Relaxed surfaces of ZnTiO3 (R-3)

Miller indices refer to the conventional cell with roughly a = 5.1 Å, c = 13.9 Å. A slab's termination, or an adsorbate's site, needn't be the most stable one. Unless it was free, the lattice is the bulk crystal's, which may come from another functional.

A (0001) slab with H2O added as an adsorbate (2 H, 37 O, 12 Ti and 12 Zn atoms), relaxed in r2SCAN+U with the first 18 atoms held:
63
Lattice="0 8.7977 0 -7.619 4.3989 0 0 0 23.1822" pbc="T T F"
Zn 0 -0.001 6.709
Zn -2.538 4.399 6.706
Zn -5.078 8.801 6.705
O -0.969 1.58 6.943
O -3.43 2.773 6.934
O -5.763 4.445 6.932
O -0.683 4.444 6.933
O -3.509 5.977 6.944
O -5.968 7.173 6.932
O -0.89 7.17 6.934
O -3.223 8.842 6.932
O -6.05 10.378 6.941
Ti 0 2.932 7.752
Ti -2.542 7.331 7.753
Ti -5.083 11.729 7.752
Ti -2.545 1.47 8.246
Ti -5.083 5.867 8.244
Ti -0.006 5.867 8.247
O -1.586 2.857 9.111
O -4.369 4.34 9.114
O -6.763 5.992 9.114
O -1.68 6.001 9.115
O -4.126 7.253 9.106
O -6.906 8.738 9.111
O -1.829 8.743 9.115
O -4.221 10.4 9.111
O -6.663 11.652 9.103
Zn -2.55 4.403 10.004
Zn -5.084 8.8 10.004
Zn -0.005 8.789 10.017
Zn -5.078 2.94 10.668
Zn -0.009 2.931 10.658
Zn -2.541 7.341 10.7
O -0.861 1.34 11.594
O -3.268 2.993 11.594
O -6.023 4.472 11.602
O -0.959 4.478 11.566
O -3.413 5.716 11.554
O -5.806 7.388 11.555
O -0.7 7.406 11.552
O -3.502 8.898 11.564
O -5.941 10.134 11.558
Ti -5.078 5.892 12.431
Ti -0.006 5.875 12.43
Ti -2.543 10.257 12.457
Ti -2.525 4.416 12.909
Ti -5.08 8.815 12.916
Ti -0.012 8.797 12.941
O -1.571 5.779 13.691
O -4.391 7.303 13.695
O -6.735 8.964 13.737
O -4.117 10.161 13.748
O -1.858 2.906 13.762
O -4.155 4.605 13.834
O -6.645 5.747 13.755
O -1.665 8.931 13.762
O -6.932 11.685 13.751
Zn -5.069 2.967 13.924
Zn -7.617 7.33 13.939
Zn -2.555 7.342 14.264
H -3.765 5.7 15.434
O -3.186 6.282 15.974
H -2.458 5.708 16.238

A (0001) slab with NH3 added as an adsorbate (3 H, 1 N, 36 O, 12 Ti and 12 Zn atoms), relaxed in r2SCAN+U with the first 18 atoms held:
64
Lattice="0 8.7977 0 -7.619 4.3989 0 0 0 23.1822" pbc="T T F"
Zn 0 -0.001 6.709
Zn -2.538 4.399 6.706
Zn -5.078 8.801 6.705
O -0.969 1.58 6.943
O -3.43 2.773 6.934
O -5.763 4.445 6.932
O -0.683 4.444 6.933
O -3.509 5.977 6.944
O -5.968 7.173 6.932
O -0.89 7.17 6.934
O -3.223 8.842 6.932
O -6.05 10.378 6.941
Ti 0 2.932 7.752
Ti -2.542 7.331 7.753
Ti -5.083 11.729 7.752
Ti -2.545 1.47 8.246
Ti -5.083 5.867 8.244
Ti -0.006 5.867 8.247
O -1.587 2.854 9.106
O -4.364 4.341 9.116
O -6.759 5.999 9.112
O -1.683 6 9.113
O -4.124 7.253 9.103
O -6.909 8.741 9.115
O -1.83 8.739 9.112
O -4.226 10.393 9.115
O -6.667 11.658 9.106
Zn -2.542 4.401 10.013
Zn -5.085 8.787 10.012
Zn -0.011 8.801 10.012
Zn -5.081 2.935 10.655
Zn -0.002 2.937 10.701
Zn -2.539 7.334 10.664
O -0.869 1.316 11.552
O -3.265 2.989 11.575
O -6.035 4.473 11.581
O -0.975 4.491 11.561
O -3.402 5.743 11.581
O -5.78 7.397 11.552
O -0.728 7.388 11.579
O -3.492 8.869 11.589
O -5.942 10.14 11.574
Ti -2.535 1.468 12.44
Ti -5.089 5.87 12.439
Ti -0.004 5.857 12.441
Ti -0.003 0.012 12.924
Ti -2.537 4.393 12.927
Ti -5.097 8.798 12.924
O -1.848 2.886 13.729
O -6.66 5.766 13.714
O -6.747 8.949 13.725
O -4.116 10.144 13.749
O -4.19 4.566 13.758
O -1.572 5.745 13.759
O -4.418 7.29 13.771
O -1.65 8.968 13.769
O -6.949 11.69 13.76
Zn -2.551 7.333 13.876
Zn -5.087 11.732 13.889
Zn -0.01 2.932 14.254
N -7.54 7.314 16.326
H -6.672 6.873 16.607
H -0.695 2.394 16.719
H -7.555 8.261 16.685

A (0001) slab with NH3 added as an adsorbate (3 H, 1 N, 36 O, 12 Ti and 12 Zn atoms), relaxed in r2SCAN+U with the first 18 atoms held:
64
Lattice="0 8.7977 0 -7.619 4.3989 0 0 0 23.1822" pbc="T T F"
Zn 0 -0.001 6.709
Zn -2.538 4.399 6.706
Zn -5.078 8.801 6.705
O -0.969 1.58 6.943
O -3.43 2.773 6.934
O -5.763 4.445 6.932
O -0.683 4.444 6.933
O -3.509 5.977 6.944
O -5.968 7.173 6.932
O -0.89 7.17 6.934
O -3.223 8.842 6.932
O -6.05 10.378 6.941
Ti 0 2.932 7.752
Ti -2.542 7.331 7.753
Ti -5.083 11.729 7.752
Ti -2.545 1.47 8.246
Ti -5.083 5.867 8.244
Ti -0.006 5.867 8.247
O -1.588 2.854 9.107
O -4.362 4.342 9.117
O -6.759 5.998 9.112
O -1.683 6 9.111
O -4.123 7.254 9.105
O -6.911 8.741 9.116
O -1.832 8.739 9.112
O -4.224 10.395 9.117
O -6.665 11.656 9.103
Zn -2.54 4.402 10.017
Zn -5.087 8.791 10.006
Zn -0.012 8.797 10.005
Zn -5.076 2.939 10.655
Zn -0.007 2.939 10.701
Zn -2.547 7.338 10.665
O -0.882 1.326 11.553
O -3.268 2.997 11.59
O -6.034 4.476 11.57
O -0.984 4.495 11.559
O -3.409 5.755 11.595
O -5.78 7.399 11.552
O -0.727 7.395 11.565
O -3.495 8.872 11.599
O -5.945 10.144 11.564
Ti -5.107 5.868 12.439
Ti -0.008 5.86 12.433
Ti -2.538 1.474 12.453
Ti -0.016 0.012 12.914
Ti -2.54 4.403 12.938
Ti -5.11 8.81 12.917
O -6.678 5.768 13.689
O -1.58 5.763 13.75
O -6.761 8.954 13.703
O -6.953 11.695 13.75
O -1.837 2.901 13.752
O -4.196 4.577 13.769
O -4.451 7.305 13.815
O -1.659 8.968 13.765
O -4.128 10.151 13.751
Zn -5.093 2.945 13.9
Zn -2.578 7.341 13.886
Zn -0.028 2.936 14.307
H -5.716 7.169 15.702
N -6.648 7.285 16.106
H -6.659 8.14 16.647
H -6.828 6.499 16.717

A (0001) slab (36 O, 12 Ti and 12 Zn atoms), relaxed in r2SCAN+U with the first 18 atoms held:
60
Lattice="0 8.7977 0 -7.619 4.3989 0 0 0 23.1822" pbc="T T F"
Zn 0 -0.001 6.709
Zn -2.538 4.399 6.706
Zn -5.078 8.801 6.705
O -0.969 1.58 6.943
O -3.43 2.773 6.934
O -5.763 4.445 6.932
O -0.683 4.444 6.933
O -3.509 5.977 6.944
O -5.968 7.173 6.932
O -0.89 7.17 6.934
O -3.223 8.842 6.932
O -6.05 10.378 6.941
Ti 0 2.932 7.752
Ti -2.542 7.331 7.753
Ti -5.083 11.729 7.752
Ti -2.545 1.47 8.246
Ti -5.083 5.867 8.244
Ti -0.006 5.867 8.247
O -1.586 2.856 9.106
O -4.369 4.341 9.115
O -6.761 5.998 9.112
O -1.682 5.998 9.114
O -4.125 7.254 9.106
O -6.908 8.74 9.115
O -1.828 8.741 9.114
O -4.223 10.396 9.113
O -6.665 11.653 9.106
Zn -2.547 4.398 10.014
Zn -5.086 8.796 10.013
Zn -0.006 8.797 10.013
Zn -5.083 2.938 10.671
Zn -0.005 2.939 10.67
Zn -2.543 7.337 10.671
O -0.868 1.339 11.571
O -3.261 2.995 11.569
O -6.044 4.48 11.577
O -0.965 4.481 11.578
O -3.407 5.737 11.571
O -5.802 7.394 11.568
O -0.722 7.394 11.57
O -3.504 8.88 11.577
O -5.947 10.136 11.571
Ti -2.545 1.469 12.438
Ti -5.086 5.868 12.437
Ti -0.006 5.867 12.439
Ti -2.55 4.405 12.932
Ti -5.088 8.803 12.93
Ti -0.01 8.802 12.931
O -6.659 5.757 13.739
O -1.58 5.757 13.741
O -4.407 7.291 13.75
O -6.74 8.961 13.749
O -4.12 10.156 13.74
O -1.868 2.892 13.751
O -4.201 4.563 13.75
O -1.661 8.962 13.75
O -6.947 11.689 13.752
Zn -0.013 2.936 13.976
Zn -2.552 7.335 13.976
Zn -5.092 11.734 13.977
